Relaxed structures from a DFT study of a vacancy of Se beside a vacancy of Se in the same plane in free-standing monolayer SnSe (puckered)

They can include metastable forms and reference structures, such as a clean host or a free molecule. Learned potentials proposed many of the starting structures, and made any amorphous part.

A slab (Se48Sn50, charge -1, net moment 1 μB), relaxed in r2SCAN+rVV10:
98
Lattice="20.8404 0 0 0 22.4615 0 0 0 19" pbc="T T F"
Sn 16.596 -0.001 7.827
Se 2.072 2.681 7.849
Sn 4.384 0.15 7.895
Sn 20.517 0.209 7.913
Sn 0.008 4.592 7.88
Se 18.697 20.554 7.946
Sn 8.446 0.01 7.959
Sn 12.52 0.017 7.971
Se 18.754 2.764 8.042
Sn 4.189 4.479 7.964
Sn 16.665 4.599 8.001
Sn 0.065 17.999 8.036
Sn 12.511 17.979 8.044
Sn 16.69 18.003 8.031
Se 6.339 20.565 7.991
Sn 12.481 4.537 8.091
Sn 0.009 9.05 8.087
Sn 4.188 9.019 8.127
Sn 16.645 9.045 8.141
Sn 0.001 13.479 8.099
Sn 4.192 13.508 8.131
Sn 16.638 13.506 8.1
Sn 4.077 18.059 8.077
Sn 8.307 18.1 8.11
Se 14.605 2.687 8.18
Sn 8.239 4.437 8.193
Sn 8.325 8.996 8.191
Sn 12.446 8.992 8.17
Sn 8.329 13.547 8.15
Sn 12.468 13.599 8.186
Se 10.497 20.558 8.198
Se 14.584 20.592 8.18
Se 10.391 2.653 8.281
Se 2.099 7.188 8.305
Se 18.749 7.192 8.307
Se 2.092 16.074 8.317
Se 14.645 16.097 8.315
Se 10.407 16.153 8.337
Se 18.834 16.184 8.271
Se 6.153 16.268 8.328
Se 6.135 2.544 8.411
Se 6.261 7.144 8.4
Se 10.383 7.089 8.41
Se 14.545 7.164 8.374
Se 2.109 11.646 8.362
Se 6.284 11.649 8.415
Se 18.744 11.624 8.353
Se 10.393 11.709 8.427
Se 14.55 11.676 8.376
Se 1.978 21.171 8.667
Sn 2.107 1.24 10.096
Se 16.782 0.384 10.465
Sn 19.341 1.681 10.474
Se 8.422 0.229 10.615
Se 12.573 0.413 10.621
Se 0.036 4.78 10.561
Se 4.093 4.785 10.631
Sn 18.791 20.454 10.61
Sn 6.129 20.61 10.645
Sn 5.162 1.311 10.681
Se 16.707 4.835 10.673
Se 16.698 13.929 10.746
Se 0.013 18.419 10.687
Se 12.576 18.382 10.679
Se 4.075 18.533 10.723
Se 16.778 18.486 10.683
Sn 14.706 2.268 10.83
Se 8.285 4.79 10.834
Se 12.519 4.809 10.765
Se -0.002 9.395 10.754
Se 4.174 9.393 10.794
Se 12.475 9.415 10.824
Se 16.645 9.39 10.802
Se 4.177 13.921 10.788
Se 20.838 13.895 10.758
Se 8.29 14.024 10.796
Se 12.489 13.998 10.842
Se 8.248 18.531 10.752
Sn 10.396 2.168 10.929
Sn 2.072 6.638 10.948
Sn 18.847 6.633 10.944
Se 8.348 9.375 10.853
Sn 14.605 20.277 10.872
Sn 10.329 20.391 10.906
Sn 6.143 6.605 11.042
Sn 14.633 6.671 11.023
Sn 2.081 11.237 11.027
Sn 18.747 11.249 11.016
Sn 14.573 11.272 11.035
Sn 2.075 15.763 10.987
Sn 18.756 15.773 10.955
Sn 6.216 15.854 11.003
Sn 10.389 15.914 11.005
Sn 14.574 15.862 10.989
Sn 10.363 6.635 11.065
Sn 6.251 11.238 11.072
Sn 10.4 11.265 11.083
Sn 1.998 20.211 11.173

A slab (Se48Sn50, charge -1, net moment 1 μB), relaxed in HSE06:
98
Lattice="20.9809 0 0 0 22.5508 0 0 0 19" pbc="T T F"
Se 6.384 20.617 7.891
Se 2.195 20.655 7.943
Sn 4.183 18.043 7.966
Sn 0.014 18.059 7.997
Sn 8.469 22.548 7.974
Sn 0.105 0.028 8.068
Sn 16.82 0.045 8.057
Sn 12.609 0.056 8.116
Sn 0 13.529 8.144
Sn 4.211 13.538 8.139
Sn 8.443 18.038 8.093
Sn 12.634 18.053 8.126
Sn 16.816 18.116 8.144
Sn 4.394 22.547 8.115
Se 18.911 2.697 8.234
Sn 0.104 4.44 8.164
Sn 8.293 4.504 8.242
Sn 12.572 4.552 8.193
Sn 16.8 4.588 8.176
Sn 0.016 9.03 8.223
Sn 4.183 9.011 8.242
Sn 8.349 8.998 8.235
Sn 12.557 9.029 8.246
Sn 16.781 9.046 8.216
Sn 16.777 13.532 8.174
Sn 8.392 13.566 8.189
Sn 12.587 13.567 8.208
Se 2.087 16.163 8.205
Se 6.319 16.179 8.236
Se 18.902 20.709 8.16
Se 10.451 2.675 8.293
Se 14.699 2.695 8.298
Sn 4.06 4.359 8.328
Se 10.553 16.155 8.301
Se 14.734 16.211 8.345
Se 18.884 16.205 8.263
Se 10.531 20.699 8.259
Se 14.707 20.736 8.278
Se 6.207 2.59 8.353
Se 6.259 7.124 8.433
Se 10.459 7.132 8.42
Se 14.668 7.155 8.405
Se 18.885 7.174 8.381
Se 2.103 11.671 8.353
Se 6.307 11.675 8.379
Se 10.493 11.688 8.39
Se 14.687 11.658 8.377
Se 18.875 11.659 8.367
Se 2.102 7.165 8.452
Se 2.003 2.453 8.623
Sn 6.142 20.524 10.545
Se 8.298 0.315 10.644
Se 4.163 18.522 10.605
Sn 2.042 20.451 10.557
Se 16.867 0.416 10.72
Sn 5.709 1.399 10.733
Se 8.408 18.425 10.739
Se 0.027 18.491 10.65
Se 12.581 0.431 10.769
Sn 1.069 1.076 10.815
Sn 19.106 2.178 10.826
Se 16.809 4.865 10.848
Se 20.941 4.88 10.82
Se 0.011 13.98 10.792
Se 4.193 13.986 10.782
Se 8.377 14.015 10.838
Se 16.81 13.97 10.825
Se 12.623 18.482 10.779
Se 16.86 18.547 10.809
Sn 18.966 20.432 10.798
Sn 10.384 2.246 10.936
Sn 14.724 2.271 10.95
Se 4.172 4.844 10.95
Se 8.357 4.839 10.895
Se 12.568 4.848 10.867
Se 4.195 9.444 10.897
Se 8.386 9.433 10.885
Se 12.575 9.433 10.896
Se 16.772 9.429 10.874
Se 20.979 9.45 10.877
Se 12.607 13.975 10.857
Sn 2.108 15.874 10.885
Sn 6.276 15.912 10.91
Sn 18.906 15.867 10.93
Sn 10.456 20.296 10.931
Sn 14.717 20.383 10.946
Sn 18.917 6.756 11.039
Sn 2.098 11.322 11.024
Sn 6.291 11.312 11.045
Sn 14.673 11.314 11.042
Sn 18.872 11.301 11.035
Sn 14.693 15.828 11.007
Sn 10.452 15.914 10.979
Sn 2.1 6.696 11.109
Sn 6.225 6.692 11.099
Sn 10.426 6.706 11.078
Sn 14.699 6.72 11.057
Sn 10.481 11.309 11.05

A slab (Se48Sn50, charge -1, net moment 1 μB), relaxed in HSE06:
98
Lattice="20.9809 0 0 0 22.5508 0 0 0 19" pbc="T T F"
Sn 16.701 22.543 7.846
Sn 4.414 0.171 7.89
Se 2.08 2.655 7.93
Se 18.804 20.625 7.882
Sn 8.496 0.008 8
Sn 12.604 0.019 8.001
Sn 20.624 0.194 7.951
Sn 4.185 4.482 8.019
Sn 0.004 4.574 7.953
Sn 16.777 4.609 8.026
Sn 0.049 18.049 8.022
Sn 16.791 18.057 8.021
Se 6.375 20.656 7.981
Se 18.868 2.76 8.052
Sn 12.563 4.549 8.11
Sn 4.206 9.037 8.138
Sn 0.008 9.068 8.102
Sn 16.762 9.068 8.134
Sn 0 13.522 8.095
Sn 4.213 13.55 8.126
Sn 16.75 13.548 8.084
Sn 8.38 13.584 8.137
Sn 12.589 18.042 8.051
Sn 4.115 18.117 8.085
Sn 8.356 18.168 8.109
Se 14.673 20.669 8.139
Se 10.457 2.66 8.25
Se 14.699 2.693 8.15
Sn 8.304 4.465 8.209
Sn 8.371 9.018 8.185
Sn 12.531 9.022 8.154
Sn 12.548 13.637 8.162
Se 14.731 16.142 8.227
Se 18.952 16.228 8.203
Se 10.562 20.646 8.161
Se 2.11 7.2 8.28
Se 14.639 7.186 8.311
Se 18.874 7.207 8.265
Se 2.121 11.68 8.299
Se 6.318 11.682 8.344
Se 10.457 11.739 8.347
Se 14.644 11.715 8.3
Se 18.873 11.656 8.278
Se 2.104 16.132 8.25
Se 10.465 16.216 8.272
Se 6.2 16.32 8.275
Se 6.175 2.562 8.38
Se 10.453 7.113 8.352
Se 6.296 7.159 8.353
Se 1.998 21.266 8.669
Sn 2.223 1.178 10.15
Se 16.886 0.359 10.492
Sn 19.422 1.652 10.481
Sn 18.904 20.535 10.543
Se 0.016 4.819 10.622
Sn 6.194 20.637 10.635
Se 8.5 0.207 10.663
Se 12.659 0.412 10.653
Sn 5.288 1.344 10.667
Se 4.131 4.814 10.68
Se 16.795 4.877 10.692
Se 16.809 13.969 10.727
Se 12.665 18.415 10.687
Se 0.003 18.475 10.671
Se 16.874 18.519 10.672
Se 4.105 18.568 10.733
Sn 14.799 2.279 10.797
Se 8.356 4.833 10.844
Se 12.602 4.831 10.78
Se 4.199 9.427 10.801
Se 8.402 9.416 10.843
Se 16.75 9.434 10.791
Se 20.974 9.432 10.764
Se 12.557 9.457 10.802
Se 20.975 13.94 10.751
Se 4.201 13.971 10.782
Se 12.566 14.043 10.816
Se 8.345 14.055 10.783
Se 8.292 18.612 10.754
Sn 14.706 20.308 10.826
Sn 10.479 2.177 10.898
Sn 2.081 6.669 10.929
Sn 18.958 6.68 10.911
Sn 18.868 11.3 10.943
Sn 2.083 15.821 10.92
Sn 18.874 15.819 10.885
Sn 6.258 15.894 10.947
Sn 10.467 15.941 10.937
Sn 14.668 15.926 10.904
Sn 10.39 20.474 10.865
Sn 6.191 6.65 11.002
Sn 10.438 6.679 11.011
Sn 14.72 6.719 10.966
Sn 2.091 11.279 10.965
Sn 6.29 11.282 11.003
Sn 10.468 11.312 11.004
Sn 14.667 11.319 10.96
Sn 2.008 20.245 11.154

A slab (Se48Sn50, charge -2), relaxed in r2SCAN+rVV10:
98
Lattice="20.8404 0 0 0 22.4615 0 0 0 19" pbc="T T F"
Sn 4.198 0.015 7.836
Sn 20.798 0.03 7.84
Se 2.08 2.893 7.849
Se 2.078 20.556 7.801
Sn 0.003 17.995 7.894
Sn 4.158 18.001 7.895
Sn 4.266 4.571 8.049
Sn 20.734 4.569 8.046
Sn 8.332 18.03 8.042
Sn 12.499 18.032 8.047
Sn 16.669 18.032 8.047
Se 6.281 20.623 8.027
Se 18.72 20.633 8.032
Sn 12.501 0.014 8.098
Sn 8.375 0.077 8.089
Sn 16.625 0.082 8.084
Sn 4.186 9.05 8.15
Sn 4.195 13.492 8.054
Sn 8.374 13.548 8.142
Sn 16.624 13.547 8.143
Sn 20.805 13.492 8.054
Sn 20.813 9.056 8.152
Sn 12.499 13.588 8.19
Se 2.08 16.12 8.157
Se 6.244 16.145 8.235
Se 18.755 16.144 8.24
Se 10.451 20.595 8.232
Se 14.552 20.596 8.23
Sn 12.496 4.552 8.339
Sn 12.499 8.928 8.29
Sn 8.37 9.024 8.263
Sn 16.627 9.026 8.26
Se 2.08 11.655 8.324
Se 10.379 16.127 8.272
Se 14.622 16.13 8.271
Sn 8.152 4.371 8.416
Sn 16.842 4.376 8.416
Se 2.079 7.226 8.372
Se 18.714 11.65 8.368
Se 6.285 11.652 8.369
Se 10.454 11.679 8.437
Se 14.544 11.68 8.439
Se 10.364 2.685 8.472
Se 14.632 2.688 8.475
Se 10.394 7.068 8.533
Se 14.604 7.067 8.531
Se 6.293 7.209 8.489
Se 18.706 7.215 8.487
Se 6.021 2.497 8.63
Se 18.978 2.496 8.638
Sn 2.073 1.661 10.166
Sn 2.084 20.448 10.428
Se 0.086 18.491 10.534
Se 4.077 18.486 10.538
Se 8.389 0.188 10.745
Se 16.609 0.191 10.741
Sn 4.85 1.078 10.697
Sn 20.135 1.087 10.711
Se 0.063 4.919 10.712
Se 4.091 4.916 10.716
Se 0.008 13.951 10.695
Se 4.151 13.955 10.694
Se 12.5 18.315 10.668
Se 8.238 18.464 10.687
Se 16.763 18.466 10.692
Sn 6.122 20.442 10.683
Sn 18.878 20.44 10.686
Se 12.5 0.353 10.767
Se 4.172 9.477 10.799
Se 20.828 9.48 10.802
Se 8.315 13.983 10.781
Se 16.685 13.982 10.782
Se 12.499 14.051 10.83
Sn 2.08 15.849 10.839
Se 12.499 9.417 10.924
Se 8.355 9.466 10.909
Se 16.642 9.466 10.907
Sn 6.24 15.838 10.905
Sn 18.761 15.835 10.909
Sn 10.314 20.341 10.93
Sn 14.689 20.347 10.929
Se 8.253 4.848 11.029
Se 12.498 4.844 10.998
Se 16.745 4.854 11.028
Sn 2.078 6.773 11.034
Sn 2.08 11.327 11
Sn 6.258 11.339 11.038
Sn 18.739 11.341 11.037
Sn 10.436 15.968 10.956
Sn 14.562 15.965 10.955
Sn 10.328 2.111 11.098
Sn 14.667 2.113 11.1
Sn 6.138 6.716 11.139
Sn 18.86 6.722 11.138
Sn 10.435 11.321 11.099
Sn 14.564 11.323 11.1
Sn 10.355 6.678 11.199
Sn 14.642 6.679 11.198

A slab (Se48Sn50, charge -2), relaxed in r2SCAN+rVV10:
98
Lattice="20.8404 0 0 0 22.4615 0 0 0 19" pbc="T T F"
Sn 4.168 17.899 7.9
Se 2.231 20.463 7.88
Se 6.339 20.492 7.879
Sn 0.021 4.455 8.048
Sn 8.401 17.915 8.025
Sn 0.023 18.024 8.021
Sn 4.344 22.418 7.995
Sn 8.381 22.451 7.957
Sn 12.532 0.043 8.104
Sn 16.736 0.087 8.131
Sn 4.17 13.49 8.104
Sn 8.345 13.506 8.14
Sn 20.815 13.489 8.137
Sn 12.553 18.024 8.133
Sn 0.18 22.418 8.086
Sn 4.05 4.399 8.209
Sn 8.207 4.449 8.22
Sn 12.497 4.51 8.217
Sn 16.729 4.496 8.212
Sn 4.141 8.987 8.216
Sn 8.309 8.981 8.22
Sn 12.467 8.987 8.239
Sn 16.63 9.01 8.231
Sn 20.816 9.014 8.218
Sn 12.516 13.497 8.198
Sn 16.657 13.518 8.206
Se 6.345 16.015 8.201
Se 2.043 16.076 8.213
Sn 16.715 18.072 8.166
Se 10.369 2.647 8.34
Se 10.495 16.081 8.332
Se 18.757 16.151 8.322
Se 10.447 20.619 8.271
Se 14.611 20.644 8.317
Se 18.822 20.656 8.259
Se 1.991 2.561 8.391
Se 6.129 2.579 8.362
Se 14.602 2.655 8.401
Se 2.068 11.63 8.388
Se 6.245 11.625 8.389
Se 10.47 11.617 8.419
Se 18.718 11.626 8.433
Se 14.646 16.187 8.409
Se 18.812 2.635 8.453
Se 2.048 7.149 8.475
Se 6.224 7.126 8.457
Se 10.38 7.103 8.47
Se 14.561 7.118 8.471
Se 18.727 7.166 8.455
Se 14.6 11.621 8.461
Se 4.233 18.246 10.524
Sn 6.102 20.3 10.534
Sn 2.087 20.622 10.507
Se 8.17 0.297 10.615
Sn 1.25 1.176 10.659
Sn 5.453 1.248 10.656
Se 20.799 4.845 10.735
Se 4.158 13.95 10.738
Se 8.313 18.37 10.67
Se 0.082 18.455 10.657
Se 12.467 0.397 10.76
Se 16.726 0.355 10.774
Se 0.002 13.931 10.778
Se 8.354 13.902 10.777
Se 12.533 13.94 10.848
Se 12.517 18.438 10.769
Se 16.765 18.5 10.83
Se 4.129 4.808 10.863
Se 8.269 4.79 10.874
Se 12.454 4.823 10.88
Se 16.664 4.858 10.866
Se 4.151 9.411 10.869
Se 8.319 9.428 10.867
Se 12.483 9.388 10.891
Se 16.654 9.387 10.893
Se 20.827 9.431 10.87
Se 16.695 13.959 10.852
Sn 2.095 15.849 10.898
Sn 6.2 15.909 10.893
Sn 10.379 20.243 10.943
Sn 18.893 20.345 10.894
Sn 10.251 2.182 10.972
Sn 14.668 2.18 11.049
Sn 10.387 15.805 11.003
Sn 18.808 15.855 10.986
Sn 14.668 20.389 10.994
Sn 19.3 2.286 11.084
Sn 6.17 6.648 11.111
Sn 2.108 6.661 11.117
Sn 10.339 6.656 11.121
Sn 14.573 6.692 11.121
Sn 18.757 6.704 11.101
Sn 14.56 11.246 11.118
Sn 2.073 11.294 11.056
Sn 6.243 11.3 11.055
Sn 10.395 11.299 11.081
Sn 18.736 11.273 11.096
Sn 14.599 15.813 11.067

A slab (Se48Sn50, charge -2), relaxed in HSE06:
98
Lattice="20.9809 0 0 0 22.5508 0 0 0 19" pbc="T T F"
Se 2.122 20.386 7.664
Sn 0.208 22.385 7.659
Se 1.983 2.896 7.995
Sn 20.923 4.701 8.038
Sn 4.261 17.934 7.987
Sn 0.034 17.999 8.022
Sn 4.248 22.457 7.992
Se 6.365 20.653 8.114
Sn 4.251 13.5 8.239
Sn 20.965 13.497 8.218
Se 2.129 16.105 8.222
Sn 8.435 18.069 8.233
Sn 16.851 18.069 8.213
Sn 8.425 0.035 8.331
Sn 12.628 0.007 8.314
Sn 16.875 0.118 8.316
Sn 20.966 9.099 8.336
Sn 16.739 13.588 8.329
Se 6.366 16.104 8.343
Se 18.87 16.11 8.338
Sn 12.641 18.131 8.288
Se 19.007 20.778 8.288
Sn 4.251 4.369 8.377
Sn 16.859 4.491 8.436
Sn 4.254 9.017 8.378
Sn 16.688 9.085 8.402
Se 2.122 11.643 8.434
Sn 8.449 13.566 8.354
Sn 12.581 13.597 8.382
Se 10.511 16.199 8.426
Se 14.777 16.221 8.426
Se 10.533 20.675 8.39
Se 14.737 20.72 8.375
Sn 12.547 4.521 8.532
Se 2.093 7.214 8.531
Sn 12.515 8.945 8.468
Sn 8.411 8.996 8.474
Se 6.348 11.642 8.512
Se 18.845 11.66 8.458
Se 14.712 2.671 8.583
Se 19.019 2.697 8.596
Se 14.637 7.118 8.634
Se 18.797 7.279 8.553
Se 10.538 11.697 8.601
Se 14.626 11.69 8.563
Se 10.384 2.66 8.67
Se 10.431 7.04 8.682
Se 6.358 7.161 8.668
Sn 8.007 4.141 8.773
Se 5.794 2.234 9.166
Sn 1.34 1.264 10.033
Sn 2.263 20.556 10.288
Se 4.148 18.453 10.609
Se 0.129 18.455 10.652
Se 20.966 5 10.756
Sn 6.118 20.447 10.762
Se 0.032 13.957 10.857
Se 4.201 13.966 10.871
Sn 2.113 15.883 10.913
Se 12.678 18.397 10.905
Se 8.304 18.496 10.874
Se 16.977 18.554 10.868
Sn 19.098 20.355 10.914
Se 8.472 0.109 10.993
Se 12.633 0.314 10.984
Se 16.825 0.262 10.957
Sn 4.143 0.718 10.952
Se 4.112 4.936 11.02
Se 4.194 9.456 11.03
Se 20.958 9.51 10.979
Se 8.401 14.017 10.992
Se 16.807 13.984 10.966
Se 12.611 14.097 11.022
Sn 6.293 15.876 11.019
Sn 18.93 15.865 11.004
Se 16.818 4.903 11.08
Se 12.563 9.422 11.109
Se 8.415 9.485 11.119
Se 16.748 9.491 11.056
Sn 2.09 11.353 11.109
Sn 18.854 11.39 11.13
Sn 10.519 16.008 11.102
Sn 14.676 15.98 11.107
Sn 10.372 20.409 11.087
Sn 14.846 20.436 11.055
Sn 14.825 2.123 11.214
Sn 19.836 2.462 11.156
Se 12.579 4.847 11.185
Sn 2.183 6.847 11.181
Sn 18.868 6.811 11.192
Sn 14.651 11.344 11.217
Sn 6.314 11.356 11.178
Sn 10.425 2.038 11.287
Se 8.302 4.818 11.311
Sn 6.205 6.714 11.329
Sn 10.426 6.664 11.341
Sn 14.694 6.723 11.293
Sn 10.504 11.334 11.259

A slab (Se48Sn50), relaxed in r2SCAN+rVV10:
98
Lattice="20.8404 0 0 0 22.4615 0 0 0 19" pbc="T T F"
Sn 0.223 22.42 7.735
Sn 8.353 0.125 7.897
Sn 8.391 4.518 7.937
Sn 4.307 4.745 7.943
Sn 12.5 13.389 7.948
Sn 4.194 13.5 7.94
Sn 4.207 17.976 7.916
Sn 12.577 0.066 7.963
Sn 12.587 4.527 7.978
Sn 4.067 8.974 7.96
Sn 8.4 8.991 7.959
Sn 12.622 8.988 8.009
Sn 16.81 8.958 8.028
Sn 0.01 13.52 7.977
Sn 8.357 13.476 7.952
Sn 16.711 13.552 7.985
Sn 16.675 17.92 7.981
Sn 0.02 18.007 7.961
Sn 8.321 18.098 7.988
Sn 12.506 18.093 7.978
Se 1.994 20.353 7.955
Se 6.123 20.811 8.024
Sn 16.803 0.122 8.087
Se 6.214 2.723 8.064
Sn 16.87 4.563 8.098
Se 6.11 6.985 8.147
Sn 0.014 9.01 8.053
Se 10.474 2.66 8.201
Se 10.424 7.136 8.166
Se 10.396 11.465 8.179
Se 14.502 11.539 8.201
Se 2.105 11.628 8.221
Se 6.29 11.643 8.175
Se 18.622 15.931 8.179
Se 2.117 16.139 8.169
Se 6.308 16.109 8.2
Se 14.557 16.146 8.217
Se 10.396 16.268 8.209
Se 10.432 20.681 8.157
Se 14.713 20.706 8.237
Sn 4.031 0.093 8.328
Se 14.683 2.705 8.262
Se 19.049 2.684 8.327
Se 2.036 7.128 8.328
Se 14.736 7.053 8.261
Se 18.84 7.071 8.341
Se 18.783 11.661 8.258
Se 18.949 20.783 8.402
Sn 0.789 3.569 8.838
Se 1.055 1.145 10.115
Se 8.278 0.442 10.555
Se 12.511 0.414 10.628
Se 4.064 4.75 10.606
Se 8.311 4.865 10.603
Se 12.509 4.939 10.642
Se 8.275 9.282 10.616
Se 4.206 9.417 10.612
Se 16.54 13.763 10.646
Se 0.054 13.911 10.64
Se 4.222 13.875 10.602
Se 8.4 13.874 10.613
Se 12.414 13.865 10.6
Se 20.695 18.072 10.625
Se 4.179 18.431 10.587
Se 16.712 18.394 10.65
Se 12.501 18.475 10.632
Se 8.206 18.571 10.636
Se 16.702 0.528 10.742
Sn 6.039 2.297 10.739
Se 12.538 9.238 10.682
Se 0.029 9.421 10.714
Se 16.711 9.433 10.676
Sn 2.182 20.335 10.665
Sn 6.06 20.468 10.67
Se 16.855 4.755 10.799
Sn 6.185 6.639 10.846
Sn 10.376 6.786 10.845
Sn 6.254 11.267 10.843
Sn 2.128 15.767 10.847
Sn 10.357 20.356 10.839
Sn 10.359 2.257 10.862
Sn 14.553 2.311 10.925
Sn 14.544 6.796 10.909
Sn 10.427 11.107 10.852
Sn 2.125 11.292 10.893
Sn 14.661 11.319 10.873
Sn 18.78 11.308 10.929
Sn 6.311 15.736 10.857
Sn 14.55 15.673 10.876
Sn 10.416 15.806 10.858
Sn 18.819 15.822 10.861
Sn 14.598 20.294 10.894
Sn 18.677 2.478 10.976
Sn 18.875 6.749 11.01
Sn 2.134 6.775 11.008
Sn 18.855 20.094 11.005
Se 0.106 4.91 11.073
Sn 3.621 0.469 11.265

A slab (Se48Sn50), relaxed in HSE06:
98
Lattice="20.9809 0 0 0 22.5508 0 0 0 19" pbc="T T F"
Sn 0.219 22.491 7.742
Sn 8.401 0.125 7.921
Sn 8.432 4.545 7.943
Sn 4.242 18.048 7.928
Se 2.002 20.428 7.928
Sn 12.655 0.074 7.994
Se 6.247 2.751 8.019
Sn 12.658 4.553 7.998
Sn 4.351 4.797 7.957
Sn 4.086 9.019 7.982
Sn 12.694 9.043 8.024
Sn 8.472 9.055 7.977
Sn 12.583 13.447 7.971
Sn 8.401 13.537 7.978
Sn 0.009 13.584 8.005
Sn 4.211 13.568 7.971
Sn 16.827 13.626 8.017
Sn 16.769 17.988 8.005
Sn 0.02 18.092 7.99
Sn 8.384 18.166 8.008
Sn 12.582 18.168 8.011
Se 6.18 20.871 8.011
Sn 16.91 0.125 8.131
Sn 16.975 4.58 8.126
Se 6.148 7.027 8.106
Se 10.488 7.184 8.125
Sn 16.904 9.016 8.053
Sn 0.004 9.058 8.075
Se 10.458 11.514 8.147
Se 6.32 11.704 8.139
Se 18.738 16.007 8.149
Se 2.13 16.218 8.139
Se 10.496 20.772 8.127
Se 10.533 2.677 8.158
Se 14.767 2.726 8.231
Se 14.82 7.096 8.219
Se 14.593 11.597 8.167
Se 2.112 11.681 8.188
Se 18.908 11.722 8.222
Se 6.351 16.171 8.169
Se 14.64 16.206 8.192
Se 10.467 16.329 8.182
Se 14.802 20.794 8.22
Sn 4.076 0.055 8.323
Se 19.155 2.677 8.329
Se 18.941 7.128 8.31
Se 2.042 7.172 8.291
Se 19.06 20.858 8.399
Sn 0.748 3.578 8.818
Se 1.099 1.146 10.081
Se 8.323 0.455 10.574
Se 4.117 4.816 10.622
Se 8.358 4.893 10.608
Se 8.333 9.34 10.633
Se 4.224 9.458 10.635
Se 4.245 13.936 10.634
Se 8.446 13.93 10.639
Se 12.489 13.915 10.622
Se 4.221 18.504 10.596
Sn 2.234 20.427 10.639
Se 12.584 0.424 10.657
Sn 6.082 2.321 10.689
Se 12.573 4.978 10.661
Se 12.618 9.28 10.698
Se 0.017 9.467 10.735
Se 16.816 9.489 10.702
Se 16.639 13.823 10.678
Se 0.058 13.98 10.667
Se 20.823 18.153 10.656
Se 16.794 18.447 10.675
Se 8.278 18.631 10.655
Se 12.572 18.554 10.664
Sn 6.122 20.528 10.655
Se 16.791 0.547 10.782
Sn 10.419 2.278 10.819
Se 16.964 4.777 10.821
Sn 6.235 6.693 10.809
Sn 10.427 6.825 10.803
Sn 10.492 11.161 10.818
Sn 6.282 11.32 10.804
Sn 14.762 11.388 10.839
Sn 2.139 15.841 10.815
Sn 6.347 15.803 10.827
Sn 10.48 15.864 10.829
Sn 18.955 15.904 10.83
Sn 10.421 20.443 10.806
Sn 14.64 2.335 10.894
Sn 14.589 6.867 10.864
Sn 2.128 11.34 10.858
Sn 18.901 11.364 10.891
Sn 14.635 15.734 10.851
Sn 14.68 20.377 10.872
Sn 18.763 2.522 10.981
Sn 2.138 6.807 10.966
Sn 19.001 6.775 10.975
Sn 18.943 20.151 10.997
Se 0.098 4.935 11.052
Sn 3.643 0.488 11.258

A slab (Se48Sn50, charge +2), relaxed in HSE06:
98
Lattice="20.9809 0 0 0 22.5508 0 0 0 19" pbc="T T F"
Sn 4.493 0.466 7.714
Sn 4.187 4.654 7.729
Se 6.324 2.678 7.837
Sn 8.487 0.031 7.852
Se 2.234 2.718 7.928
Sn 8.51 4.602 7.881
Sn 4.184 9.041 7.922
Sn 8.346 9.113 7.943
Sn 12.633 0.012 8.04
Sn 12.573 4.589 8.002
Sn 0.024 9.046 7.998
Sn 12.55 9.031 8.021
Sn 16.884 9.047 8.046
Sn 8.434 13.509 7.974
Sn 20.979 13.549 8.048
Sn 4.175 13.571 7.993
Sn 12.638 13.592 8.025
Sn 4.152 18.021 7.963
Sn 8.375 18.152 8.009
Sn 0.054 4.396 8.074
Sn 16.65 4.685 8.098
Se 2.108 7.133 8.149
Se 6.316 7.218 8.15
Sn 16.798 13.553 8.068
Sn 12.592 18.118 8.088
Se 6.266 20.867 8.079
Sn 16.806 0.1 8.229
Se 10.517 2.685 8.161
Se 14.865 6.986 8.208
Se 10.459 7.2 8.162
Se 10.606 11.604 8.166
Se 2.096 11.695 8.229
Se 6.314 11.707 8.157
Se 6.263 16.23 8.209
Sn 16.783 18.129 8.202
Sn 20.97 18.103 8.182
Se 10.531 20.686 8.215
Se 14.667 2.751 8.297
Se 18.922 7.188 8.265
Se 14.692 11.713 8.26
Se 18.881 11.658 8.269
Se 2.065 16.177 8.283
Se 14.718 16.238 8.309
Se 10.449 16.291 8.263
Se 18.932 16.268 8.367
Se 14.744 20.723 8.384
Se 19.385 2.163 8.54
Se 18.909 20.799 8.594
Se 1.892 21.632 8.888
Sn 20.518 0.052 9.885
Sn 2.82 1.415 10.217
Sn 6.044 2.183 10.442
Se 4.236 4.829 10.433
Se 8.325 0.451 10.513
Se 8.333 4.842 10.547
Se 4.221 9.416 10.594
Se 8.402 9.462 10.625
Se 8.433 13.876 10.646
Se 4.132 18.549 10.609
Se 12.547 0.438 10.697
Se 0.103 4.898 10.712
Se 12.508 5.007 10.681
Se 12.69 9.262 10.689
Se 0.046 9.381 10.681
Se 16.794 9.424 10.717
Se 0.021 13.904 10.733
Se 4.233 13.916 10.676
Se 16.789 13.918 10.748
Se 12.549 13.973 10.695
Se 8.257 18.598 10.68
Sn 6.255 20.502 10.739
Sn 10.395 2.308 10.838
Se 16.979 4.76 10.756
Sn 2.185 6.743 10.824
Sn 6.237 6.717 10.804
Sn 6.269 11.313 10.839
Sn 10.47 11.279 10.835
Se 12.533 18.482 10.77
Se 16.72 0.568 10.897
Sn 10.348 6.794 10.851
Sn 19.057 6.775 10.938
Sn 14.524 6.902 10.889
Sn 2.133 11.261 10.898
Sn 14.74 11.273 10.926
Sn 18.927 11.264 10.939
Sn 6.321 15.76 10.877
Sn 10.485 15.832 10.918
Se 16.716 18.392 10.895
Se 0.045 18.475 10.88
Sn 10.428 20.402 10.9
Sn 14.567 2.362 10.985
Sn 18.897 15.735 11.025
Sn 2.118 15.766 10.952
Sn 14.668 15.803 10.97
Sn 14.589 20.354 11.047
Sn 18.662 2.58 11.155
Sn 18.752 20.164 11.24
Sn 2.103 20.243 11.286
